Relaxed structures from a DFT study of the aqueous oxidation of the Ge-Si bond of Ge(OH)3-SiH3 (a cluster model of SiGe) by HO2⁻; 3 further explicit waters, multistep oxidation

They can include metastable forms and fragments. Learned potentials proposed many of the starting structures.

The reactants' complex (1 Ge, 13 H, 8 O and 1 Si atoms, charge -1, singlet), relaxed in B3LYP-D4 in a continuum of water:
23
pbc="F F F"
O -2.156 -0.954 0.617
Ge -0.355 -1.232 0.591
O 0.427 0.296 0.941
O -0.097 -2.412 1.954
Si 0.313 -2.339 -1.426
O -2.166 1.755 -0.193
O -1.18 2.306 0.71
O -0.674 1.612 -2.425
O 1.703 1.165 -1.178
O 1.434 0.601 3.373
H -2.324 -0.03 0.322
H -1.673 1.721 -1.064
H -0.151 -1.969 2.816
H -0.332 -3.673 -1.501
H 1.788 -2.492 -1.45
H -0.125 -1.508 -2.575
H -0.542 1.515 0.85
H -0.873 0.789 -2.898
H 0.227 1.465 -2.031
H 2.16 1.989 -0.954
H 1.276 0.848 -0.318
H 1.066 0.46 2.45
H 2.254 0.087 3.39

The products' complex (1 Ge, 13 H, 8 O and 1 Si atoms, charge -1, singlet), relaxed in B3LYP-D4 in a continuum of water:
23
pbc="F F F"
O -0.959 0.719 -1.249
Ge 0.222 -0.525 -1.271
O 0.995 -0.878 -2.853
O -0.314 -2.158 -0.793
Si 3.231 -0.113 -0.311
O 1.591 -0.123 -0.148
O 0.164 0.243 2.278
O -3.277 -0.083 -0.231
O -1.767 -1.645 1.506
O -0.989 2.322 0.853
H -0.358 3.043 0.708
H 0.809 0.026 1.574
H -0.936 1.753 0.024
H 3.659 0.864 -1.344
H 3.743 -1.456 -0.687
H 3.801 0.278 1.001
H -2.424 0.242 -0.653
H -0.839 -2.1 0.046
H -3.678 0.704 0.166
H -2.403 -1.092 0.993
H -1.115 -0.995 1.861
H 1.112 -0.076 -3.386
H -0.269 1.052 1.914

An intermediate (1 Ge, 13 H, 8 O and 1 Si atoms, charge -1, singlet), relaxed in B3LYP-D4 in a continuum of water:
23
pbc="F F F"
O -1.739 -1.297 0.605
Ge -1.216 -0.371 2.214
O 0.604 -0.509 1.649
O -1.363 1.409 1.464
Si 1.133 2.834 -0.757
O 1.82 -1.9 -0.194
O 1.884 -1.01 -1.33
O -0.431 -3.61 -0.139
O -0.373 2.161 -0.782
O -0.692 -0.426 -1.736
H 1.384 -1.339 0.528
H 1.198 -0.299 2.385
H -0.982 -2.851 0.168
H 1.712 2.674 -2.113
H 2.007 2.168 0.241
H 1.072 4.283 -0.429
H -2.149 1.87 1.795
H 0.437 -3.18 -0.282
H -0.793 1.898 0.112
H 0.917 -0.84 -1.539
H -0.61 0.536 -1.546
H -2.701 -1.422 0.596
H -1.12 -0.777 -0.911

An intermediate (1 Ge, 13 H, 8 O and 1 Si atoms, charge -1, singlet), relaxed in B3LYP-D4 in a continuum of water:
23
pbc="F F F"
O 1.621 -2.943 0.169
Ge 0.97 -1.244 0.104
O 0.001 -1.185 1.678
O -0.284 -1.58 -1.164
Si 2.472 0.649 -0.253
O 0.948 1.759 -0.208
O 0.29 1.759 1.096
O -0.961 1.036 -1.986
O -2.349 1.428 0.395
O -2.709 -1.175 1.321
H 2.404 -3.004 0.738
H 0.041 -0.263 1.992
H -0.594 -0.736 -1.56
H 2.61 1.271 -1.611
H 3 1.285 0.991
H 3.654 -0.329 -0.431
H -0.671 1.661 0.856
H -0.872 1.43 -2.866
H -0.212 1.396 -1.439
H -2.558 0.514 0.703
H -2.126 1.324 -0.553
H -2.942 -1.762 0.586
H -1.732 -1.292 1.439

An intermediate (1 Ge, 13 H, 8 O and 1 Si atoms, charge -1, singlet), relaxed in B3LYP-D4 in a continuum of water:
23
pbc="F F F"
O -0.917 -1.406 1.057
Ge -1.739 -2.441 -0.379
O -2.47 -0.916 -1.269
O -0.191 -2.307 -1.485
Si 1.818 1.132 2.705
O 1.136 1.018 1.161
O -0.309 1.035 1.335
O 0.665 1.489 -2.847
O 1.767 -0.469 -1.178
O -1.541 1.618 -1.145
H -0.561 0.033 1.211
H -3.426 -0.883 -1.111
H 1.043 -1.147 -1.257
H 1.408 -0.031 3.524
H 1.391 2.394 3.348
H 3.269 1.122 2.421
H -1.078 1.602 -0.282
H 0.251 -3.169 -1.518
H 1.15 0.797 -2.341
H 1.585 -0.007 -0.337
H -0.154 1.605 -2.31
H -1.198 -1.761 1.914
H -1.898 0.692 -1.218

An intermediate (1 Ge, 13 H, 8 O and 1 Si atoms, charge -1, singlet), relaxed in B3LYP-D4 in a continuum of water:
23
pbc="F F F"
O -1.639 -1.229 0.781
Ge -1.348 -2.23 -0.824
O -0.284 -0.627 -1.691
O 0.218 -2.992 -0.218
Si 2.615 -0.08 0.936
O 1.021 0.579 0.205
O -0.028 0.831 1.184
O -1.958 1.339 -2.428
O 1.726 -1.426 1.519
O -1.415 2.743 -0.162
H -0.625 0.025 1.086
H -0.914 0.072 -2.029
H 0.733 -2.417 0.398
H 2.707 1.133 1.811
H 3.035 0.046 -0.505
H 3.963 -0.694 1.398
H -0.933 2.073 0.389
H -1.852 1.89 -1.609
H -2.879 1.036 -2.413
H 2.293 -2.048 1.997
H -2.179 3.007 0.373
H -2.542 -0.874 0.793
H 0.284 -0.159 -0.99

An intermediate (1 Ge, 13 H, 8 O and 1 Si atoms, charge -1, singlet), relaxed in B3LYP-D4 in a continuum of water:
23
pbc="F F F"
O -0.622 -0.156 -1.389
Ge -1.731 0.513 0.065
O -2.733 -1.124 0.116
O -0.422 -0.044 1.351
Si 1.575 3.071 0.293
O 1.295 2.44 -1.284
O 1.666 1.082 -1.639
O 0.584 -2.571 -0.782
O 1.92 1.048 0.945
O -1.482 -3.325 0.99
H 0.775 0.601 -1.58
H -3.601 -0.965 0.518
H 1.028 0.608 1.144
H 0.578 2.981 1.389
H 1.228 4.432 -0.272
H 2.985 3.257 0.711
H -0.279 -1.004 1.315
H 0.174 -1.715 -1.047
H -0.071 -2.946 -0.155
H 2.237 0.576 0.15
H -1.986 -4.103 0.709
H -1.101 -0.118 -2.233
H -2.016 -2.539 0.684
